Relaxed surfaces of TlSi3As3 (Pbam)

Miller indices refer to the conventional cell with roughly a = 10.0 Å, b = 18.7 Å, c = 3.7 Å. A slab's termination, or an adsorbate's site, needn't be the most stable one. Unless it was free, the lattice is the bulk crystal's, which may come from another functional.

A (010) slab (12 As, 12 Si and 4 Tl atoms), relaxed in r2SCAN+rVV10:
28
Lattice="3.6527 0 0 0 10.0496 0 0 0 31.3819" pbc="T T F"
As 0 9.055 7.215
Tl 1.826 1.591 7.413
Si 1.826 8.329 8.488
As 1.826 5.924 8.775
As 0 2.182 10.238
Si 0 5.975 10.293
Si 1.826 8.912 10.753
Si 1.826 1.113 11.323
Si 0 4.112 11.685
As 0 7.835 11.824
As 1.826 4.194 13.2
Si 1.826 1.796 13.558
Tl 1.826 8.246 14.716
As 0 1.083 14.843
As 0 6.108 16.539
Tl 1.826 3.222 16.666
Si 1.826 6.821 17.824
As 1.826 9.219 18.182
As 0 2.81 19.557
Si 0 9.137 19.697
Si 1.826 6.138 20.058
Si 1.826 3.887 20.629
Si 0 0.95 21.089
As 0 7.207 21.144
As 1.826 0.899 22.607
Si 1.826 3.305 22.893
Tl 1.826 6.616 23.969
As 0 4.03 24.167

A (010) slab (12 As, 12 Si and 4 Tl atoms), relaxed in r2SCAN+rVV10:
28
Lattice="3.6527 0 0 0 10.0496 0 0 0 35.0243" pbc="T T F"
Tl 1.826 6.757 7.649
As 0 8.97 9.01
Si 1.826 8.288 10.337
As 1.826 5.885 10.705
As 0 2.244 11.974
Si 0 5.962 12.207
Si 1.826 8.98 12.569
Si 1.826 1.194 13.076
Si 0 4.066 13.551
As 0 7.896 13.634
As 1.826 4.165 15.066
Si 1.826 1.751 15.346
As 0 1.028 16.628
Tl 1.826 8.193 16.573
As 0 6.053 18.396
Tl 1.826 3.168 18.451
Si 1.826 6.776 19.678
As 1.826 9.19 19.958
As 0 2.871 21.39
Si 0 9.091 21.474
Si 1.826 6.218 21.949
Si 1.826 3.955 22.455
Si 0 0.937 22.817
As 0 7.269 23.05
As 1.826 0.86 24.32
Si 1.826 3.263 24.688
As 0 3.945 26.014
Tl 1.826 1.732 27.375

A (010) slab (24 As, 24 Si and 8 Tl atoms), relaxed in r2SCAN+rVV10 with the first 32 atoms held:
56
Lattice="3.6527 0 0 0 10.0496 0 0 0 50.0612" pbc="T T F"
Tl 1.826 8.221 14.718
As 0 1.051 14.842
As 0 6.076 16.54
Tl 1.826 3.197 16.663
Si 1.826 6.788 17.826
As 1.826 9.196 18.147
As 0 2.822 19.572
Si 0 9.12 19.662
Si 1.826 6.151 20.075
Si 1.826 3.899 20.646
Si 0 0.929 21.06
As 0 7.227 21.149
As 1.826 0.854 22.575
Si 1.826 3.261 22.895
Tl 1.826 6.853 24.058
As 0 3.973 24.182
As 0 8.998 25.879
Tl 1.826 1.828 26.003
Si 1.826 8.286 27.166
As 1.826 5.879 27.486
As 0 2.202 28.912
Si 0 5.954 29.002
Si 1.826 8.924 29.415
Si 1.826 1.126 29.986
Si 0 4.096 30.399
As 0 7.847 30.489
As 1.826 4.171 31.914
Si 1.826 1.764 32.235
Tl 1.826 8.221 33.398
As 0 1.051 33.522
As 0 6.076 35.219
Tl 1.826 3.197 35.343
As 0 9.016 7.212
Tl 1.826 1.551 7.414
Si 1.826 8.296 8.489
As 1.826 5.892 8.784
As 0 2.159 10.238
Si 0 5.947 10.301
Si 1.826 8.885 10.751
Si 1.826 1.087 11.32
Si 0 4.084 11.693
As 0 7.811 11.827
As 1.826 4.16 13.207
Si 1.826 1.761 13.556
Si 1.826 6.785 36.505
As 1.826 9.185 36.854
As 0 2.787 38.235
Si 0 9.109 38.369
Si 1.826 6.111 38.741
Si 1.826 3.86 39.31
Si 0 0.923 39.76
As 0 7.184 39.823
As 1.826 0.867 41.278
Si 1.826 3.271 41.572
Tl 1.826 6.576 42.648
As 0 3.991 42.849
